Relaxed structures from a DFT study of these cases:
- the reaction Ag* + Cl* + CF3COOH(g) → Ag vacancy + Ag(CF3COO)(g) + HCl(g) at a top Ag atom (originally bonded to 4 Cl) on AgCl(100)
- the etch reaction AgCl(s) + CF3COOH(g) → Ag(CF3COO)(g) + HCl(g) of bulk AgCl (Fm-3m)
- a top Ag atom (originally bonded to 4 Cl) carrying 1 CF3COO (the surface has 1 Cl fewer) on AgCl(100)
- the reaction Ag* + Cl* → Ag vacancy + AgCl(g) at a top Ag atom (originally bonded to 4 Cl) on AgCl(100)
- the reaction Ag* + Cl* + CF3COOH(g) → Ag(CF3COO)* + HCl(g) at a top Ag atom (originally bonded to 4 Cl) on AgCl(100)
- the reaction Ag(CF3COO)* → Ag vacancy + Ag(CF3COO)(g) at a top Ag atom (originally bonded to 4 Cl) on AgCl(100)

They can include metastable forms and reference structures, such as a clean host or a free molecule. Learned potentials proposed many of the starting structures, and made any amorphous part.

A slab (48 Ag, 2 C, 47 Cl, 3 F and 2 O atoms), relaxed in r2SCAN+rVV10 with the first 24 atoms held:
102
Lattice="14.0213 0 0 5.3928 12.9428 0 0 0 27.5" pbc="T T F"
Cl 13.381 0.359 6.003
Cl 8.549 1.81 6.003
Cl 2.591 2.523 6
Cl 11.781 3.973 6.004
Cl 5.829 4.673 6.002
Cl 15.015 6.129 6.002
Cl 9.067 6.83 6.003
Cl 4.235 8.28 6.004
Cl 12.298 8.995 6
Cl 7.466 10.445 6.003
Cl 15.536 11.145 6.001
Cl 10.701 12.6 6.002
Ag 2.151 0.053 6.426
Ag 11.001 1.276 6.421
Ag 5.385 2.205 6.422
Ag 14.23 3.431 6.425
Ag 8.618 4.361 6.425
Ag 3.445 5.585 6.424
Ag 11.858 6.525 6.427
Ag 6.687 7.746 6.421
Ag 15.091 8.678 6.423
Ag 9.914 9.901 6.424
Ag 18.325 10.831 6.424
Ag 13.153 12.059 6.423
Ag 10.787 11.841 8.646
Ag 0.047 0.062 8.663
Ag 8.639 1.058 8.672
Ag 3.278 2.161 8.653
Ag 11.895 3.229 8.676
Ag 6.508 4.314 8.686
Ag 15.098 5.413 8.742
Ag 9.723 6.47 8.697
Ag 4.313 7.57 8.721
Ag 12.957 8.66 8.665
Ag 7.535 9.691 8.661
Ag 16.207 10.81 8.678
Cl 11.314 0.53 9.005
Cl 5.992 1.66 9.01
Cl 14.565 2.761 9.04
Cl 9.235 3.796 8.989
Cl 3.745 4.86 9.014
Cl 12.461 5.986 9.021
Cl 6.951 6.975 9.032
Cl 15.68 8.111 8.996
Cl 10.207 9.119 9.01
Cl 4.88 10.292 9.004
Cl 13.476 11.315 9.014
Cl 8.126 12.432 8.994
Cl 14.057 0.09 11.432
Cl 3.229 2.174 11.437
Cl 7.519 9.74 11.441
Cl 10.77 11.854 11.399
Cl 8.661 1.118 11.49
Cl 11.885 3.219 11.485
Cl 6.501 4.285 11.52
Cl 9.717 6.449 11.501
Cl 12.943 8.729 11.491
Cl 16.174 10.809 11.497
Cl 4.273 7.609 11.569
Ag 3.797 4.816 11.706
Cl 15.063 5.531 11.66
Ag 11.327 0.544 11.829
Ag 5.936 1.601 11.83
Ag 9.242 3.787 11.781
Ag 12.384 5.998 11.818
Ag 6.931 7.039 11.811
Ag 15.588 8.185 11.768
Ag 10.154 9.162 11.817
Ag 4.878 10.358 11.797
Ag 8.112 12.444 11.837
Ag 14.567 2.784 11.886
Ag 13.427 11.406 11.88
Ag 7.267 3.494 13.906
Ag 3.801 1.453 13.971
O 3.722 5.342 14.009
Ag 3.287 7.744 14.038
Ag 13.261 8.004 13.99
Ag 5.898 12.4 14.032
Ag 9.138 0.351 14.068
Ag 12.458 2.785 14.14
Ag 9.64 5.557 14.137
Ag 7.935 9.09 14.07
Ag 11.207 11.161 14.065
Ag 16.61 10.494 14.215
Ag 15.066 4.732 14.269
Cl 6.24 0.669 14.419
Cl 7.38 6.628 14.414
Cl 10.756 8.744 14.43
Cl 12.092 0.275 14.466
Cl 1.335 2.256 14.516
O 5.03 3.593 14.515
Cl 12.158 5.296 14.463
Cl 4.965 9.735 14.479
Cl 14.155 10.817 14.535
Cl 8.282 11.65 14.474
Cl 9.496 2.807 14.738
C 4.464 4.675 14.77
Cl 15.21 7.096 15.248
C 4.605 5.208 16.219
F 4.571 6.551 16.272
F 5.73 4.798 16.8
F 3.566 4.746 16.939

A slab (48 Ag, 2 C, 47 Cl, 3 F and 2 O atoms), relaxed in r2SCAN+rVV10 with the first 24 atoms held:
102
Lattice="14.0213 0 0 5.3928 12.9428 0 0 0 27.5" pbc="T T F"
Cl 13.381 0.359 6.003
Cl 8.549 1.81 6.003
Cl 2.591 2.523 6
Cl 11.781 3.973 6.004
Cl 5.829 4.673 6.002
Cl 15.015 6.129 6.002
Cl 9.067 6.83 6.003
Cl 4.235 8.28 6.004
Cl 12.298 8.995 6
Cl 7.466 10.445 6.003
Cl 15.536 11.145 6.001
Cl 10.701 12.6 6.002
Ag 2.151 0.053 6.426
Ag 11.001 1.276 6.421
Ag 5.385 2.205 6.422
Ag 14.23 3.431 6.425
Ag 8.618 4.361 6.425
Ag 3.445 5.585 6.424
Ag 11.858 6.525 6.427
Ag 6.687 7.746 6.421
Ag 15.091 8.678 6.423
Ag 9.914 9.901 6.424
Ag 18.325 10.831 6.424
Ag 13.153 12.059 6.423
Ag 5.417 12.931 8.648
Ag 8.615 1.043 8.685
Ag 3.257 2.16 8.658
Ag 11.846 3.196 8.654
Ag 6.457 4.32 8.718
Ag 15.029 5.37 8.661
Ag 9.694 6.479 8.745
Ag 4.289 7.528 8.678
Ag 12.942 8.587 8.672
Ag 7.516 9.701 8.66
Ag 16.198 10.763 8.673
Ag 10.782 11.847 8.696
Cl 11.258 0.495 9.008
Cl 5.993 1.653 9.034
Cl 14.521 2.671 8.992
Cl 9.175 3.803 9.017
Cl 3.727 4.84 9.002
Cl 12.345 5.951 9.045
Cl 6.98 6.979 8.998
Cl 15.659 8.093 9.007
Cl 10.181 9.136 9.019
Cl 4.862 10.249 9.017
Cl 13.441 11.261 8.978
Cl 8.152 12.418 9.009
Cl 0.011 0.011 11.399
Cl 3.218 2.191 11.438
Cl 11.855 3.247 11.436
Cl 15.011 5.389 11.432
Cl 8.647 1.034 11.525
Cl 4.303 7.56 11.495
Cl 12.958 8.598 11.485
Cl 7.458 9.755 11.476
Cl 16.125 10.765 11.505
Cl 10.806 11.843 11.507
Cl 6.434 4.369 11.564
Ag 9.2 3.739 11.708
Cl 9.593 6.561 11.664
Ag 13.442 11.259 11.744
Ag 11.342 0.528 11.827
Ag 5.938 1.701 11.815
Ag 14.516 2.689 11.842
Ag 3.668 4.867 11.795
Ag 6.947 7.099 11.779
Ag 15.642 8.079 11.83
Ag 10.198 9.211 11.813
Ag 8.129 12.487 11.82
Ag 12.327 5.96 11.899
Ag 4.802 10.328 11.88
Ag 14.463 12.938 13.888
Ag 12.279 2.44 13.976
O 8.74 4.001 14.006
Ag 15.399 4.708 14.037
Ag 6.688 5.321 14.032
Ag 8.007 9.161 13.96
Ag 3.656 1.554 14.07
Ag 13.156 7.946 14.149
Ag 16.656 10.034 14.079
Ag 11.704 11.569 14.127
Ag 5.873 12.285 14.068
Ag 4.426 7.032 14.213
Ag 10.331 6.248 14.275
Cl 6.14 1.125 14.417
Cl 8.276 11.76 14.426
Cl 17.47 12.836 14.422
O 9.829 2.11 14.519
Cl 1.162 2.22 14.476
Cl 4.2 4.55 14.475
Cl 12.501 5.018 14.514
Cl 15.593 7.271 14.467
Cl 10.935 9.149 14.456
Cl 5.064 9.426 14.53
C 9.062 3.06 14.772
Cl 14.263 10.645 14.797
Cl 8.085 7.025 15.234
C 8.526 3.158 16.223
F 7.299 3.704 16.275
F 8.48 1.974 16.826
F 9.355 3.956 16.923

A slab (48 Ag, 2 C, 47 Cl, 3 F and 2 O atoms), relaxed in r2SCAN+rVV10 with the first 24 atoms held:
102
Lattice="14.0213 0 0 5.3928 12.9428 0 0 0 27.5" pbc="T T F"
Cl 13.381 0.359 6.003
Cl 8.549 1.81 6.003
Cl 2.591 2.523 6
Cl 11.781 3.973 6.004
Cl 5.829 4.673 6.002
Cl 15.015 6.129 6.002
Cl 9.067 6.83 6.003
Cl 4.235 8.28 6.004
Cl 12.298 8.995 6
Cl 7.466 10.445 6.003
Cl 15.536 11.145 6.001
Cl 10.701 12.6 6.002
Ag 2.151 0.053 6.426
Ag 11.001 1.276 6.421
Ag 5.385 2.205 6.422
Ag 14.23 3.431 6.425
Ag 8.618 4.361 6.425
Ag 3.445 5.585 6.424
Ag 11.858 6.525 6.427
Ag 6.687 7.746 6.421
Ag 15.091 8.678 6.423
Ag 9.914 9.901 6.424
Ag 18.325 10.831 6.424
Ag 13.153 12.059 6.423
Ag 10.783 11.824 8.64
Ag 0.03 0.013 8.673
Ag 8.641 1.057 8.669
Ag 3.271 2.192 8.671
Ag 11.858 3.23 8.674
Ag 6.479 4.328 8.678
Ag 15.14 5.386 8.7
Ag 9.747 6.453 8.697
Ag 4.316 7.514 8.655
Ag 12.972 8.64 8.687
Ag 7.546 9.698 8.67
Ag 16.212 10.809 8.677
Cl 11.306 0.532 9.012
Cl 5.989 1.635 8.996
Cl 14.536 2.693 9.01
Cl 9.193 3.812 9.012
Cl 3.759 4.85 9.029
Cl 12.489 5.962 9.017
Cl 6.989 7.001 9.025
Cl 15.687 8.136 9.01
Cl 10.213 9.103 8.997
Cl 4.89 10.267 9.011
Cl 13.462 11.304 9.018
Cl 8.131 12.442 8.998
Cl 10.743 11.802 11.412
Cl 0.036 0.069 11.474
Cl 8.623 1.121 11.478
Cl 3.269 2.198 11.469
Cl 11.834 3.248 11.476
Cl 6.409 4.359 11.486
Cl 15.179 5.406 11.53
Cl 9.752 6.46 11.525
Cl 4.288 7.572 11.478
Cl 12.955 8.671 11.514
Cl 7.512 9.724 11.478
Cl 16.19 10.86 11.492
Ag 5.919 1.571 11.753
Ag 14.533 2.734 11.806
Ag 9.169 3.813 11.818
Ag 12.484 5.97 11.802
Ag 6.996 7.03 11.82
Ag 15.641 8.176 11.798
Ag 10.191 9.141 11.793
Ag 4.852 10.333 11.809
Ag 13.436 11.368 11.833
Ag 8.101 12.434 11.799
Ag 11.306 0.583 11.851
Ag 3.743 4.811 12.153
Ag 7.045 3.395 13.815
Ag 4.267 7.027 13.927
Ag 3.556 1.363 13.997
Ag 11.218 11.198 14.04
Ag 9.116 0.477 14.094
Ag 12.431 2.724 14.077
Ag 9.777 5.696 14.148
Ag 12.954 8.002 14.146
Ag 7.777 9.073 14.081
Ag 16.493 10.235 14.118
Ag 5.728 12.29 14.087
Ag 15.459 5.105 14.24
O 4.69 3.879 14.259
Cl 6.095 0.774 14.373
Cl 12.001 0.228 14.499
Cl 1.228 2.632 14.463
Cl 12.308 5.306 14.458
Cl 7.376 6.542 14.457
Cl 15.438 7.606 14.521
Cl 10.558 8.812 14.521
Cl 4.906 9.588 14.465
Cl 14.047 10.972 14.492
Cl 8.139 11.716 14.49
Cl 9.41 2.967 14.614
C 4.451 4.437 15.365
O 3.98 5.567 15.572
F 4.118 2.419 16.583
F 6.109 3.299 16.617
C 4.792 3.587 16.617
F 4.503 4.198 17.754

A molecule (1 Ag, 2 C, 3 F and 2 O atoms), relaxed in r2SCAN+rVV10:
8
pbc="F F F"
Ag -2.719 -1.363 0.377
O -0.63 -1.279 -0.594
C -0.419 -0.245 0.078
C 0.937 0.469 -0.13
F 0.768 1.492 -0.989
F 1.865 -0.344 -0.638
F 1.411 0.969 1.016
O -1.212 0.3 0.879
